Relaxed surfaces of Rb2K4Mg3Si3Se6Te6 (Cmm2)

Miller indices refer to the conventional cell with roughly a = 35.4 Å, b = 11.8 Å, c = 6.8 Å. A slab's termination, or an adsorbate's site, needn't be the most stable one. Unless it was free, the lattice is the bulk crystal's, which may come from another functional.

A (310) slab (16 K, 12 Mg, 8 Rb, 24 Se, 12 Si and 24 Te atoms), relaxed in r2SCAN+rVV10 with the first 47 atoms held:
96
Lattice="6.8534 0 0 0 25.0617 0 0 0 31.3617" pbc="T T F"
Se 3.186 11.319 12.232
Te 0.21 22.296 12.188
Te 0.182 5.519 12.257
Se 3.201 19.603 12.297
Se 3.186 2.83 12.366
Si 1.776 12.607 13.521
Mg 5.039 12.617 13.51
Rb 1.802 8.362 13.589
Rb 5.088 8.362 13.589
K 1.782 16.748 13.553
K 5.053 16.746 13.563
Si 1.791 20.892 13.589
Mg 5.058 20.892 13.589
K 1.782 25.037 13.624
K 5.053 25.039 13.614
Si 1.776 4.117 13.656
Mg 5.039 4.106 13.667
Se 3.186 13.893 14.811
Se 3.186 5.404 14.945
Te 0.182 11.204 14.92
Se 3.201 22.182 14.88
Te 0.21 19.489 14.989
Te 0.198 2.713 15.058
Te 6.66 15.366 16.304
Te 6.66 6.895 16.421
Se 3.673 18.064 16.412
Te 6.649 23.656 16.357
Se 3.66 1.289 16.478
Se 3.655 9.576 16.545
Mg 1.81 16.784 17.689
Si 5.075 16.769 17.704
K 1.782 20.921 17.733
K 5.053 20.91 17.735
Mg 1.8 0 17.765
Si 5.069 0 17.765
K 1.782 4.141 17.798
K 5.053 4.151 17.796
Mg 1.81 8.277 17.842
Si 5.075 8.293 17.827
Rb 1.802 12.531 17.765
Rb 5.088 12.531 17.765
Se 3.655 15.485 18.986
Se 3.673 6.998 19.119
Te 6.66 18.167 19.11
Se 3.66 23.772 19.052
Te 6.649 1.406 19.174
Te 6.66 9.696 19.227
Te 6.566 7.054 7.859
Te 6.574 15.35 7.905
Te 6.591 23.582 7.96
Se 3.649 1.244 8.219
Se 3.637 9.825 8.156
Se 3.644 18.115 8.21
Mg 1.772 8.398 9.248
Rb 1.702 4.088 9.324
Si 5.027 8.437 9.322
Mg 1.78 16.686 9.312
K 1.724 12.512 9.406
Si 5.04 16.734 9.374
Mg 1.786 24.923 9.375
Si 5.051 24.968 9.422
Rb 5.046 4.175 9.55
K 1.735 20.791 9.467
K 5.045 12.603 9.562
K 5.049 20.877 9.626
Se 3.609 7.113 10.592
Te 6.664 9.803 10.722
Se 3.629 15.414 10.655
Se 3.64 23.671 10.725
Te 6.672 1.293 10.824
Te 6.671 18.097 10.786
Te 0.2 14.018 12.128
Te 0.196 22.314 20.508
Te 0.192 5.513 20.584
Se 3.236 19.647 20.645
Se 3.234 2.83 20.686
Te 0.158 13.819 20.657
Se 3.208 11.116 20.754
K 1.804 0.024 21.73
K 1.799 8.293 21.804
Rb 1.813 16.73 21.789
K 5.12 8.208 21.942
Si 1.827 20.965 21.929
K 5.121 24.995 21.893
Si 1.819 4.134 21.981
Mg 5.081 4.092 22.043
Si 1.793 12.425 22.041
Rb 5.15 16.649 22.035
Mg 5.084 20.92 21.984
Mg 5.052 12.38 22.108
Se 3.224 22.336 23.106
Se 3.215 5.501 23.164
Se 3.187 13.793 23.217
Te 0.284 2.733 23.432
Te 0.286 19.617 23.423
Te 0.257 11.019 23.487

A (100) slab (16 K, 12 Mg, 8 Rb, 24 Se, 12 Si and 24 Te atoms), relaxed in r2SCAN+rVV10 with the first 56 atoms held:
96
Lattice="6.8534 0 0 0 11.8033 0 0 0 51.3752" pbc="T T F"
Si 1.791 0 16.819
Mg 5.058 0 16.819
Se 3.201 1.825 16.819
Te 6.649 3.912 16.819
Mg 1.8 5.902 16.819
Si 5.069 5.902 16.819
Te 6.649 7.891 16.819
Se 3.201 9.978 16.819
Se 3.66 5.902 18.641
Te 0.21 0 18.802
K 5.053 2.947 19.735
K 1.782 2.953 19.727
K 1.782 8.85 19.727
K 5.053 8.856 19.735
Te 0.198 5.902 20.651
Se 3.673 0 20.815
Mg 1.81 0 22.623
Si 5.075 0 22.645
Te 6.66 1.982 22.648
Se 3.186 4.08 22.636
Si 1.776 5.902 22.635
Mg 5.039 5.902 22.621
Se 3.186 7.723 22.636
Te 6.66 9.821 22.648
Se 3.655 0 24.458
Te 0.182 5.902 24.616
Rb 1.802 2.951 25.688
Rb 5.088 2.951 25.688
Rb 1.802 8.852 25.688
Rb 5.088 8.852 25.688
Te 0.182 0 26.759
Se 3.655 5.902 26.917
Si 1.776 0 28.74
Se 3.186 1.822 28.739
Te 6.66 3.919 28.727
Si 5.075 5.902 28.731
Te 6.66 7.884 28.727
Se 3.186 9.982 28.739
Mg 5.039 0 28.755
Mg 1.81 5.902 28.752
Se 3.673 5.902 30.56
Te 0.198 0 30.724
K 1.782 2.949 31.649
K 5.053 2.954 31.64
K 5.053 8.849 31.64
K 1.782 8.855 31.649
Te 0.21 5.902 32.573
Se 3.66 0 32.735
Mg 1.8 0 34.556
Si 5.069 0 34.556
Te 6.649 1.99 34.556
Se 3.201 4.076 34.556
Si 1.791 5.902 34.556
Mg 5.058 5.902 34.556
Se 3.201 7.727 34.556
Te 6.649 9.814 34.556
Rb 2.006 2.897 8.272
Rb 4.549 8.716 8.286
Te 0.316 6.021 8.983
Se 3.614 0.025 9.157
Te 6.624 2.003 10.904
Te 6.626 9.84 10.89
Si 5.055 0.024 10.954
Mg 5.122 5.853 11.009
Mg 1.777 11.787 11.015
Se 3.211 4.111 11.072
Si 1.821 5.942 11.052
Se 3.268 7.709 11.148
Se 3.663 0.02 12.796
Te 0.21 5.909 13.001
K 1.779 2.942 13.903
K 5.065 2.941 13.891
K 1.782 8.864 13.927
K 5.071 8.868 13.879
Te 0.207 0.002 14.832
Se 3.666 5.9 14.999
Se 3.666 11.802 36.376
Te 0.207 5.903 36.543
K 1.782 2.962 37.449
K 5.071 2.967 37.496
K 1.779 8.843 37.472
K 5.065 8.843 37.484
Te 0.21 0.008 38.375
Se 3.663 5.922 38.579
Se 3.268 1.808 40.227
Si 1.821 0.041 40.323
Se 3.211 10.013 40.303
Mg 1.777 5.885 40.36
Si 5.055 5.926 40.422
Mg 5.122 11.754 40.366
Te 6.626 3.938 40.486
Te 6.624 7.904 40.471
Se 3.614 5.926 42.218
Te 0.316 0.119 42.392
Rb 4.549 2.814 43.09
Rb 2.006 8.799 43.103
